Relaxed structures from a DFT study of Sn on Ge's site at the Lomer edge dislocation in Ge (Fd-3m)

They can include metastable forms and reference structures, such as a clean host or a free molecule. Learned potentials proposed many of the starting structures, and made any amorphous part.

The defect in the dipole's cell (Ge559Sn, charge -2), relaxed in r2SCAN:
560
Lattice="19.962 -20.1924 -2.0262 19.9653 20.1924 1.9898 0 0 16.0607" pbc="T T T"
Ge 20.055 -18.034 -0.017
Ge 22.158 -16.588 -0.019
Ge 18.18 -16.543 -0.014
Ge 20.496 -12.268 -0.016
Ge 24.505 -12.279 -0.017
Ge 16.589 -12.209 -0.013
Ge 12.659 -12.083 -0.011
Ge 26.57 -10.858 -0.017
Ge 10.643 -10.761 -0.009
Ge 14.664 -10.762 -0.012
Ge 18.564 -10.792 -0.014
Ge 22.508 -10.823 -0.018
Ge 8.648 -6.768 -0.008
Ge 12.647 -6.766 -0.011
Ge 16.528 -6.603 -0.013
Ge 20.406 -6.494 -0.017
Ge 24.435 -6.458 -0.022
Ge 28.558 -6.307 -0.028
Ge 32.655 -6.304 -0.034
Ge 10.646 -5.471 -0.009
Ge 6.781 -5.261 -0.007
Ge 14.514 -5.26 -0.011
Ge 18.37 -5.056 -0.015
Ge 22.348 -5.035 -0.018
Ge 26.403 -4.957 -0.021
Ge 34.813 -4.955 -0.032
Ge 30.606 -4.759 -0.007
Ge 9.403 -1.306 -0.008
Ge 11.897 -1.304 -0.009
Ge 5.636 -0.82 -0.004
Ge 15.663 -0.82 -0.014
Ge 1.606 -0.745 -0.001
Ge 19.686 -0.749 -0.017
Ge 23.712 -0.697 -0.018
Ge 37.498 -0.691 -0.036
Ge 27.8 -0.536 -0.011
Ge 33.408 -0.534 -0.018
Ge 19.685 -19.441 1.99
Ge 22.341 -15.157 1.991
Ge 18.364 -15.126 1.993
Ge 20.402 -13.694 1.991
Ge 24.431 -13.741 1.989
Ge 16.521 -13.581 1.995
Ge 10.646 -9.423 1.998
Ge 14.666 -9.42 1.995
Ge 18.567 -9.396 1.993
Ge 22.51 -9.37 1.989
Ge 26.577 -9.347 1.983
Ge 30.607 -9.334 1.979
Ge 8.63 -8.1 2
Ge 12.66 -8.099 1.997
Ge 16.593 -7.975 1.994
Ge 20.5 -7.921 1.991
Ge 24.512 -7.92 1.987
Ge 28.587 -7.823 1.98
Ge 10.649 -4.169 1.998
Ge 6.87 -3.898 2
Ge 14.431 -3.896 1.997
Ge 18.187 -3.64 1.992
Ge 22.162 -3.605 1.989
Ge 26.263 -3.497 1.985
Ge 34.949 -3.492 1.975
Ge 30.605 -3.237 1.994
Ge 8.875 -2.595 1.999
Ge 12.423 -2.596 1.998
Ge 5.187 -2.217 2.003
Ge 16.114 -2.215 1.994
Ge 20.063 -2.15 1.991
Ge 24.071 -2.108 1.989
Ge 37.145 -2.108 1.971
Ge 28.229 -1.964 1.985
Ge 32.98 -1.964 1.978
Ge 8.278 1.973 2.002
Ge 13.02 1.973 1.996
Ge 4.11 2.114 2.008
Ge 17.18 2.115 1.99
Ge 21.188 2.157 1.988
Ge 25.134 2.228 1.989
Ge 36.073 2.23 1.979
Ge 28.831 2.606 1.982
Ge 32.378 2.606 1.981
Ge 10.649 3.243 1.999
Ge 6.306 3.497 2.004
Ge 14.989 3.503 1.994
Ge 19.09 3.61 1.99
Ge 23.062 3.65 1.988
Ge 26.822 3.904 1.983
Ge 34.384 3.906 1.979
Ge 30.605 4.18 1.982
Ge 8.625 7.824 2.002
Ge 12.667 7.826 1.997
Ge 16.746 7.918 1.995
Ge 20.755 7.927 1.987
Ge 24.661 7.983 1.985
Ge 28.594 8.108 1.982
Ge 10.646 9.337 1.999
Ge 14.683 9.339 2.002
Ge 18.744 9.374 1.99
Ge 22.688 9.402 1.986
Ge 26.587 9.429 1.984
Ge 24.733 13.589 1.984
Ge 16.822 13.741 1.992
Ge 20.854 13.702 1.988
Ge 22.892 15.136 1.986
Ge 18.912 15.16 1.99
Ge 20.053 -18.035 3.998
Ge 22.156 -16.59 3.996
Ge 18.179 -16.543 3.998
Ge 20.497 -12.268 3.999
Ge 24.511 -12.272 3.995
Ge 16.59 -12.208 4.002
Ge 12.659 -12.083 4.004
Ge 10.643 -10.761 4.006
Ge 14.664 -10.761 4.003
Ge 18.565 -10.791 4.001
Ge 22.509 -10.822 3.997
Ge 26.578 -10.846 3.992
Ge 8.647 -6.768 4.008
Ge 12.647 -6.766 4.004
Ge 16.528 -6.603 4.002
Ge 20.407 -6.494 3.998
Ge 24.436 -6.457 3.994
Ge 28.559 -6.309 3.989
Ge 32.654 -6.306 3.985
Ge 10.646 -5.471 4.006
Ge 6.781 -5.261 4.008
Ge 14.514 -5.26 4.004
Ge 18.37 -5.057 4.001
Ge 22.349 -5.035 3.997
Ge 26.404 -4.956 3.993
Ge 34.811 -4.954 3.982
Ge 30.606 -4.771 3.987
Ge 9.403 -1.306 4.007
Ge 11.897 -1.305 4.005
Ge 5.635 -0.82 4.011
Ge 15.664 -0.82 4.001
Ge 1.605 -0.746 4.014
Ge 19.687 -0.749 3.998
Ge 23.714 -0.696 3.996
Ge 37.496 -0.691 3.979
Ge 27.815 -0.551 3.991
Ge 33.392 -0.548 3.984
Ge 7.865 0.558 4.009
Ge 13.435 0.561 4.003
Ge 3.76 0.697 4.014
Ge 17.537 0.703 3.998
Ge 21.564 0.755 3.996
Ge 25.585 0.829 3.993
Ge 35.623 0.83 3.982
Ge 29.356 1.312 3.988
Ge 31.852 1.314 3.987
Ge 10.647 4.777 4.007
Ge 6.443 4.958 4.012
Ge 14.849 4.96 4.002
Ge 18.906 5.039 3.999
Ge 22.882 5.067 3.994
Ge 26.74 5.269 3.99
Ge 34.472 5.27 3.986
Ge 30.607 5.484 3.988
Ge 8.6 6.311 4.01
Ge 12.694 6.313 4.005
Ge 16.819 6.458 4.003
Ge 20.845 6.501 3.996
Ge 24.725 6.611 3.992
Ge 28.605 6.776 3.99
Ge 32.607 6.778 3.986
Ge 18.745 10.826 3.997
Ge 22.689 10.798 3.993
Ge 26.59 10.771 3.991
Ge 14.675 10.851 4.002
Ge 24.663 12.217 3.992
Ge 16.743 12.276 4
Ge 20.756 12.274 3.995
Ge 12.665 12.372 4.002
Ge 19.097 16.593 3.998
Ge 23.078 16.554 3.995
Ge 21.201 18.041 3.996
Ge 19.686 -19.441 6.005
Ge 22.34 -15.157 6.003
Ge 18.362 -15.128 6.007
Ge 20.401 -13.696 6.005
Ge 24.431 -13.741 5.999
Ge 16.52 -13.581 6.009
Ge 10.646 -9.423 6.014
Ge 14.666 -9.42 6.011
Ge 18.567 -9.396 6.009
Ge 22.51 -9.37 6.004
Ge 26.578 -9.346 5.999
Ge 30.607 -9.334 5.996
Ge 8.63 -8.1 6.015
Ge 12.66 -8.099 6.012
Ge 16.593 -7.975 6.01
Ge 20.5 -7.921 6.007
Ge 24.512 -7.92 6.002
Ge 28.587 -7.823 5.998
Ge 10.649 -4.168 6.014
Ge 6.87 -3.898 6.016
Ge 14.431 -3.896 6.012
Ge 18.187 -3.64 6.007
Ge 22.162 -3.605 6.004
Ge 26.263 -3.497 5.999
Ge 34.949 -3.491 5.989
Ge 30.604 -3.237 5.98
Ge 8.875 -2.594 6.014
Ge 12.423 -2.596 6.013
Ge 5.187 -2.217 6.018
Ge 16.114 -2.215 6.009
Ge 20.063 -2.15 6.006
Ge 24.071 -2.108 6.004
Ge 37.145 -2.107 5.986
Ge 28.229 -1.964 5.997
Ge 32.979 -1.964 5.99
Ge 8.279 1.972 6.017
Ge 13.02 1.973 6.011
Ge 4.11 2.113 6.022
Ge 17.18 2.114 6.005
Ge 21.189 2.156 6.003
Ge 25.134 2.228 5.996
Ge 36.073 2.23 5.986
Ge 28.831 2.606 5.995
Ge 32.378 2.605 5.993
Ge 10.649 3.243 6.014
Ge 6.307 3.497 6.019
Ge 14.988 3.502 6.009
Ge 19.091 3.608 6.005
Ge 23.063 3.65 6
Ge 26.822 3.904 5.997
Ge 34.384 3.906 5.993
Ge 30.604 4.18 5.994
Ge 8.626 7.827 6.016
Ge 12.666 7.828 6.011
Ge 16.741 7.924 6.007
Ge 20.753 7.927 6.003
Ge 24.661 7.984 5.999
Ge 28.593 8.108 5.997
Ge 10.646 9.34 6.013
Ge 14.675 9.35 6.01
Ge 18.743 9.375 6.005
Ge 22.687 9.403 6.001
Ge 26.587 9.429 5.999
Ge 24.733 13.589 5.999
Ge 16.82 13.741 6.008
Ge 20.853 13.702 6.003
Ge 22.892 15.136 6.001
Ge 18.911 15.16 6.005
Ge 20.054 -18.035 8.013
Ge 22.157 -16.588 8.011
Ge 18.177 -16.545 8.014
Ge 20.496 -12.269 8.014
Ge 24.505 -12.279 8.006
Ge 16.589 -12.209 8.017
Ge 12.658 -12.084 8.019
Ge 26.57 -10.858 8
Ge 10.643 -10.762 8.021
Ge 14.664 -10.762 8.018
Ge 18.564 -10.792 8.016
Ge 22.507 -10.823 8.011
Ge 8.648 -6.768 8.023
Ge 12.647 -6.766 8.019
Ge 16.528 -6.603 8.018
Ge 20.406 -6.494 8.014
Ge 24.434 -6.458 8.009
Ge 28.557 -6.307 8.007
Ge 32.655 -6.303 8.001
Ge 10.646 -5.471 8.021
Ge 6.782 -5.26 8.023
Ge 14.514 -5.26 8.019
Ge 18.37 -5.056 8.016
Ge 22.348 -5.035 8.012
Ge 26.402 -4.957 8.006
Ge 34.813 -4.955 7.995
Ge 30.605 -4.759 7.982
Ge 9.403 -1.306 8.022
Ge 11.897 -1.305 8.021
Ge 5.636 -0.82 8.026
Ge 15.663 -0.82 8.016
Ge 1.606 -0.746 8.029
Ge 19.686 -0.749 8.013
Ge 23.713 -0.697 8.011
Ge 37.498 -0.692 7.994
Ge 27.8 -0.537 7.994
Ge 33.409 -0.533 7.985
Ge 7.866 0.558 8.025
Ge 13.434 0.561 8.019
Ge 3.76 0.698 8.03
Ge 17.536 0.703 8.013
Ge 21.563 0.755 8.011
Ge 25.578 0.835 8.002
Ge 35.631 0.837 7.991
Ge 29.356 1.313 8.001
Ge 31.852 1.315 8
Ge 10.648 4.777 8.021
Ge 6.443 4.958 8.026
Ge 14.849 4.961 8.015
Ge 18.906 5.039 8.011
Ge 22.883 5.065 8.009
Ge 26.74 5.268 8.005
Ge 34.472 5.269 8
Ge 30.607 5.481 8.002
Ge 8.6 6.31 8.023
Ge 12.694 6.313 8.018
Ge 16.819 6.458 8.012
Ge 20.846 6.5 8.01
Ge 24.725 6.61 8.006
Ge 28.606 6.775 8.004
Ge 32.607 6.777 8.001
Ge 14.676 10.85 8.018
Ge 18.745 10.826 8.012
Ge 22.689 10.798 8.008
Ge 26.59 10.771 8.007
Ge 24.663 12.217 8.007
Ge 16.743 12.276 8.014
Ge 20.757 12.274 8.01
Ge 12.666 12.371 8.02
Ge 19.097 16.593 8.013
Ge 23.078 16.554 8.009
Ge 21.201 18.041 8.011
Ge 30.606 -3.133 9.907
Ge 19.684 -19.44 10.02
Ge 22.342 -15.156 10.019
Ge 18.362 -15.128 10.023
Ge 20.401 -13.696 10.021
Ge 24.432 -13.739 10.016
Ge 16.52 -13.582 10.025
Ge 10.646 -9.424 10.028
Ge 14.665 -9.421 10.025
Ge 18.565 -9.396 10.023
Ge 22.507 -9.371 10.019
Ge 26.564 -9.364 10.004
Ge 30.607 -9.338 10.011
Ge 8.63 -8.1 10.03
Ge 12.659 -8.099 10.027
Ge 16.592 -7.976 10.025
Ge 20.497 -7.921 10.022
Ge 24.507 -7.922 10.017
Ge 28.566 -7.849 10
Ge 10.649 -4.168 10.029
Ge 6.87 -3.898 10.031
Ge 14.431 -3.896 10.027
Ge 18.186 -3.64 10.023
Ge 22.161 -3.605 10.019
Ge 26.264 -3.499 10.013
Ge 34.946 -3.494 10.003
Ge 8.875 -2.594 10.03
Ge 12.423 -2.595 10.028
Ge 5.188 -2.216 10.033
Ge 16.114 -2.214 10.024
Ge 20.063 -2.15 10.021
Ge 24.072 -2.108 10.019
Ge 37.143 -2.108 10.002
Ge 28.218 -1.942 9.994
Ge 32.991 -1.939 9.985
Ge 8.278 1.973 10.032
Ge 13.02 1.973 10.026
Ge 4.11 2.114 10.038
Ge 17.18 2.115 10.02
Ge 21.189 2.157 10.018
Ge 25.137 2.224 10.014
Ge 36.069 2.226 10.005
Ge 28.831 2.605 10.009
Ge 32.378 2.604 10.008
Ge 10.649 3.243 10.029
Ge 6.306 3.497 10.034
Ge 14.989 3.503 10.024
Ge 19.09 3.61 10.02
Ge 23.065 3.648 10.017
Ge 26.823 3.904 10.012
Ge 34.384 3.906 10.007
Ge 30.605 4.178 10.009
Ge 8.625 7.824 10.03
Ge 12.667 7.826 10.025
Ge 16.746 7.918 10.018
Ge 20.755 7.926 10.017
Ge 24.662 7.983 10.014
Ge 28.594 8.107 10.012
Ge 10.646 9.337 10.028
Ge 14.682 9.34 10.019
Ge 18.745 9.374 10.019
Ge 22.688 9.402 10.016
Ge 26.587 9.428 10.014
Ge 24.733 13.589 10.015
Ge 16.822 13.741 10.023
Ge 20.854 13.702 10.019
Ge 22.892 15.137 10.016
Ge 18.912 15.16 10.02
Ge 20.054 -18.034 12.028
Ge 22.157 -16.588 12.026
Ge 18.177 -16.546 12.03
Ge 20.496 -12.269 12.029
Ge 24.508 -12.275 12.025
Ge 16.589 -12.209 12.032
Ge 12.658 -12.084 12.034
Ge 26.575 -10.851 12.022
Ge 10.643 -10.761 12.036
Ge 14.664 -10.762 12.033
Ge 18.564 -10.792 12.031
Ge 22.508 -10.822 12.027
Ge 8.649 -6.768 12.038
Ge 12.646 -6.766 12.034
Ge 16.524 -6.603 12.033
Ge 20.395 -6.495 12.029
Ge 24.409 -6.458 12.024
Ge 28.463 -6.38 12.02
Ge 32.752 -6.378 12.014
Ge 10.646 -5.471 12.037
Ge 6.784 -5.261 12.038
Ge 14.511 -5.26 12.034
Ge 18.363 -5.056 12.031
Ge 22.332 -5.036 12.027
Ge 26.37 -4.963 12.023
Ge 34.847 -4.962 12.012
Sn 30.608 -4.755 12.019
Ge 9.403 -1.306 12.037
Ge 11.897 -1.304 12.036
Ge 5.635 -0.82 12.042
Ge 15.664 -0.82 12.032
Ge 1.604 -0.745 12.045
Ge 19.688 -0.749 12.028
Ge 23.715 -0.697 12.026
Ge 37.494 -0.691 12.01
Ge 27.818 -0.547 12.021
Ge 33.389 -0.545 12.014
Ge 7.865 0.558 12.04
Ge 13.435 0.561 12.034
Ge 3.759 0.698 12.045
Ge 17.537 0.704 12.028
Ge 21.564 0.756 12.026
Ge 25.586 0.829 12.023
Ge 35.621 0.83 12.012
Ge 29.357 1.316 12.019
Ge 31.851 1.318 12.017
Ge 10.648 4.777 12.036
Ge 6.443 4.958 12.042
Ge 14.849 4.96 12.031
Ge 18.905 5.04 12.027
Ge 22.883 5.064 12.024
Ge 26.74 5.267 12.02
Ge 34.472 5.268 12.016
Ge 30.607 5.48 12.018
Ge 8.599 6.311 12.039
Ge 12.695 6.313 12.034
Ge 16.818 6.459 12.03
Ge 20.846 6.5 12.026
Ge 24.726 6.61 12.022
Ge 28.606 6.774 12.02
Ge 32.606 6.776 12.016
Ge 14.688 10.835 12.023
Ge 18.749 10.825 12.027
Ge 22.691 10.797 12.023
Ge 26.59 10.77 12.021
Ge 24.665 12.216 12.022
Ge 12.685 12.347 12.02
Ge 16.748 12.274 12.029
Ge 20.759 12.274 12.025
Ge 19.098 16.594 12.028
Ge 23.079 16.554 12.025
Ge 21.201 18.041 12.026
Ge 19.687 -19.44 14.036
Ge 22.342 -15.156 14.035
Ge 18.362 -15.128 14.038
Ge 20.401 -13.695 14.036
Ge 24.432 -13.739 14.032
Ge 16.521 -13.581 14.04
Ge 10.646 -9.423 14.044
Ge 14.666 -9.421 14.041
Ge 18.565 -9.396 14.039
Ge 22.507 -9.371 14.035
Ge 26.565 -9.364 14.04
Ge 30.606 -9.338 14.024
Ge 8.63 -8.1 14.046
Ge 12.659 -8.099 14.042
Ge 16.592 -7.976 14.04
Ge 20.497 -7.921 14.037
Ge 24.508 -7.922 14.033
Ge 28.566 -7.848 14.04
Ge 10.649 -4.168 14.044
Ge 6.87 -3.898 14.046
Ge 14.431 -3.896 14.042
Ge 18.186 -3.64 14.038
Ge 22.161 -3.605 14.034
Ge 26.265 -3.499 14.032
Ge 34.946 -3.494 14.022
Ge 8.875 -2.594 14.045
Ge 12.423 -2.595 14.043
Ge 5.187 -2.216 14.049
Ge 16.114 -2.214 14.04
Ge 20.063 -2.15 14.037
Ge 24.072 -2.108 14.035
Ge 37.143 -2.108 14.017
Ge 28.217 -1.94 14.048
Ge 32.99 -1.941 14.042
Ge 8.278 1.973 14.048
Ge 13.02 1.973 14.041
Ge 17.18 2.115 14.035
Ge 21.189 2.157 14.034
Ge 25.137 2.225 14.031
Ge 36.069 2.226 14.021
Ge 28.831 2.605 14.028
Ge 32.378 2.604 14.026
Ge 10.649 3.244 14.044
Ge 6.306 3.498 14.049
Ge 14.988 3.503 14.039
Ge 19.09 3.61 14.036
Ge 23.064 3.648 14.032
Ge 26.822 3.904 14.029
Ge 34.384 3.906 14.024
Ge 30.605 4.179 14.027
Ge 8.625 7.824 14.046
Ge 12.667 7.826 14.042
Ge 16.744 7.921 14.037
Ge 20.754 7.927 14.033
Ge 24.661 7.983 14.03
Ge 28.594 8.107 14.027
Ge 10.646 9.335 14.044
Ge 14.678 9.345 14.04
Ge 18.744 9.374 14.035
Ge 22.688 9.402 14.031
Ge 26.587 9.428 14.029
Ge 24.738 13.588 14.03
Ge 16.848 13.739 14.038
Ge 20.865 13.701 14.034
Ge 22.899 15.137 14.032
Ge 18.929 15.16 14.035
Ge 30.604 -3.132 14.129
Ge 4.11 2.114 14.053
Ge 13.434 0.561 16.049
Ge 17.536 0.704 16.043
Ge 21.562 0.755 16.042
Ge 25.578 0.835 16.044
Ge 35.63 0.836 16.034
Ge 29.356 1.314 16.036
Ge 31.852 1.315 16.034
Ge 14.849 4.961 16.047
Ge 18.905 5.04 16.043
Ge 22.883 5.065 16.039
Ge 26.74 5.268 16.036
Ge 34.472 5.269 16.031
Ge 30.607 5.481 16.034
Ge 12.695 6.313 16.05
Ge 16.818 6.46 16.046
Ge 20.846 6.5 16.041
Ge 24.725 6.611 16.037
Ge 28.606 6.775 16.035
Ge 32.607 6.777 16.032
Ge 18.749 10.825 16.044
Ge 22.691 10.797 16.039
Ge 26.59 10.77 16.037
Ge 24.665 12.217 16.037
Ge 16.748 12.274 16.046
Ge 20.76 12.274 16.04
Ge 19.097 16.594 16.044
Ge 23.079 16.554 16.04
Ge 21.201 18.041 16.042
Ge 7.866 0.558 16.055
Ge 3.76 0.698 16.06
Ge 10.648 4.777 16.052
Ge 6.443 4.958 16.058
Ge 8.6 6.311 16.055
Ge 14.69 10.832 16.058
Ge 12.688 12.344 16.062
